Relaxed structures: Ba2SrRuO6

In Ba2SrRuO6, one O atom in 24 (6-fold site) was replaced by N or P. All runs used one cell of 40 atoms, in which the atoms and the lattice relaxed.

Ba2SrRuO6 (I4/m), spin-polarized, not the ground state, relaxed in HSE06:
{"group": "I4/m", "cell": {"a": 5.941, "c": 8.721}, "sites": [["Ba", "4d", 0, 0.5, 0.25], ["O", "4e", 0, 0, 0.2756], ["O", "8h", 0.1655, 0.2693, 0.5], ["Ru", "2b", 0, 0, 0.5], ["Sr", "2a", 0, 0, 0]]}

N substituting for O (6-fold site) in Ba2SrRuO6 (I4/m), 1 in 24, spin-polarized, not the ground state, relaxed in r2SCAN:
{"group": "I4", "cell": {"a": 8.458, "c": 17.408}, "sites": [["Ba", "8c", 0.2403, 0.7553, 0.6246], ["Ba", "8c", 0.2442, 0.7531, 0.3744], ["N", "2a", 0, 0, 0.1435], ["O", "2a", 0, 0, 0.3604], ["O", "2a", 0, 0, 0.636], ["O", "2a", 0, 0, 0.8604], ["O", "4b", 0, 0.5, 0.1131], ["O", "4b", 0, 0.5, 0.3891], ["O", "8c", 0.0455, 0.2195, 0.7486], ["O", "8c", 0.0467, 0.7206, 0.5009], ["O", "8c", 0.0476, 0.7206, 0.0022], ["O", "8c", 0.056, 0.2211, 0.2517], ["Ru", "2a", 0, 0, 0.2411], ["Ru", "2a", 0, 0, 0.7496], ["Ru", "4b", 0, 0.5, 0.0011], ["Sr", "2a", 0, 0, 0.4969], ["Sr", "2a", 0, 0, 0.9945], ["Sr", "4b", 0, 0.5, 0.2508]]}

N substituting for O (6-fold site) in Ba2SrRuO6 (I4/m), 1 in 24, spin-polarized, not the ground state, relaxed in PBEsol:
{"group": "I4", "cell": {"a": 8.394, "c": 17.248}, "sites": [["Ba", "8c", 0.2414, 0.7538, 0.6248], ["Ba", "8c", 0.2441, 0.7528, 0.3745], ["N", "2a", 0, 0, 0.1421], ["O", "2a", 0, 0, 0.3609], ["O", "2a", 0, 0, 0.6363], ["O", "2a", 0, 0, 0.8602], ["O", "4b", 0, 0.5, 0.1131], ["O", "4b", 0, 0.5, 0.389], ["O", "8c", 0.0507, 0.2208, 0.7485], ["O", "8c", 0.0508, 0.7213, 0.5009], ["O", "8c", 0.0519, 0.7213, 0.0019], ["O", "8c", 0.0581, 0.2217, 0.2517], ["Ru", "2a", 0, 0, 0.2414], ["Ru", "2a", 0, 0, 0.7495], ["Ru", "4b", 0, 0.5, 0.0011], ["Sr", "2a", 0, 0, 0.4973], ["Sr", "2a", 0, 0, 0.9948], ["Sr", "4b", 0, 0.5, 0.2508]]}

N substituting for O (6-fold site) in Ba2SrRuO6 (I4/m), 1 in 24, spin-polarized, not the ground state, relaxed in HSE06:
{"group": "I4", "cell": {"a": 8.422, "c": 17.431}, "sites": [["Ba", "8c", 0.2379, 0.7564, 0.6253], ["Ba", "8c", 0.2422, 0.7546, 0.3734], ["N", "2a", 0, 0, 0.1441], ["O", "2a", 0, 0, 0.3614], ["O", "2a", 0, 0, 0.6358], ["O", "2a", 0, 0, 0.8602], ["O", "4b", 0, 0.5, 0.1134], ["O", "4b", 0, 0.5, 0.3892], ["O", "8c", 0.0456, 0.2176, 0.7484], ["O", "8c", 0.048, 0.7181, 0.5011], ["O", "8c", 0.049, 0.7179, 0.0026], ["O", "8c", 0.0578, 0.2195, 0.2515], ["Ru", "2a", 0, 0, 0.2398], ["Ru", "2a", 0, 0, 0.7499], ["Ru", "4b", 0, 0.5, 0.0013], ["Sr", "2a", 0, 0, 0.4967], ["Sr", "2a", 0, 0, 0.9931], ["Sr", "4b", 0, 0.5, 0.2509]]}

P substituting for O (6-fold site) in Ba2SrRuO6 (I4/m), 1 in 24, spin-polarized, not the ground state, relaxed in r2SCAN:
{"group": "I4", "cell": {"a": 8.473, "c": 17.859}, "sites": [["Ba", "8c", 0.231, 0.7616, 0.6227], ["Ba", "8c", 0.2403, 0.7478, 0.3756], ["O", "2a", 0, 0, 0.3705], ["O", "2a", 0, 0, 0.6341], ["O", "2a", 0, 0, 0.8541], ["O", "4b", 0, 0.5, 0.1116], ["O", "4b", 0, 0.5, 0.3893], ["O", "8c", 0.0462, 0.2195, 0.7445], ["O", "8c", 0.0465, 0.721, 0.5014], ["O", "8c", 0.0473, 0.7196, 0.9987], ["O", "8c", 0.0548, 0.2206, 0.2609], ["P", "2a", 0, 0, 0.1354], ["Ru", "2a", 0, 0, 0.2601], ["Ru", "2a", 0, 0, 0.7464], ["Ru", "4b", 0, 0.5, 0.0004], ["Sr", "2a", 0, 0, 0.4996], ["Sr", "2a", 0, 0, 0.9814], ["Sr", "4b", 0, 0.5, 0.2505]]}

P substituting for O (6-fold site) in Ba2SrRuO6 (I4/m), 1 in 24, spin-polarized, not the ground state, relaxed in PBEsol:
{"group": "I4", "cell": {"a": 8.398, "c": 17.668}, "sites": [["Ba", "8c", 0.2316, 0.7573, 0.6237], ["Ba", "8c", 0.2359, 0.7502, 0.3755], ["O", "2a", 0, 0, 0.3695], ["O", "2a", 0, 0, 0.6342], ["O", "2a", 0, 0, 0.8529], ["O", "4b", 0, 0.5, 0.1119], ["O", "4b", 0, 0.5, 0.39], ["O", "8c", 0.0503, 0.7217, 0.5019], ["O", "8c", 0.0504, 0.2208, 0.7438], ["O", "8c", 0.0512, 0.7202, 0.999], ["O", "8c", 0.0556, 0.2218, 0.2618], ["P", "2a", 0, 0, 0.1331], ["Ru", "2a", 0, 0, 0.254], ["Ru", "2a", 0, 0, 0.7456], ["Ru", "4b", 0, 0.5, 0.001], ["Sr", "2a", 0, 0, 0.4994], ["Sr", "2a", 0, 0, 0.9803], ["Sr", "4b", 0, 0.5, 0.2512]]}

P substituting for O (6-fold site) in Ba2SrRuO6 (I4/m), 1 in 24, spin-polarized, not the ground state, relaxed in HSE06:
{"group": "I4", "cell": {"a": 8.454, "c": 17.838}, "sites": [["Ba", "8c", 0.2307, 0.7617, 0.624], ["Ba", "8c", 0.2395, 0.7499, 0.3737], ["O", "2a", 0, 0, 0.3715], ["O", "2a", 0, 0, 0.6343], ["O", "2a", 0, 0, 0.8541], ["O", "4b", 0, 0.5, 0.1114], ["O", "4b", 0, 0.5, 0.3898], ["O", "8c", 0.044, 0.2167, 0.7446], ["O", "8c", 0.0476, 0.7183, 0.5015], ["O", "8c", 0.0484, 0.7167, 0.9993], ["O", "8c", 0.0586, 0.222, 0.2592], ["P", "2a", 0, 0, 0.1367], ["Ru", "2a", 0, 0, 0.2627], ["Ru", "2a", 0, 0, 0.7468], ["Ru", "4b", 0, 0.5, 0.0003], ["Sr", "2a", 0, 0, 0.5002], ["Sr", "2a", 0, 0, 0.9811], ["Sr", "4b", 0, 0.5, 0.2502]]}
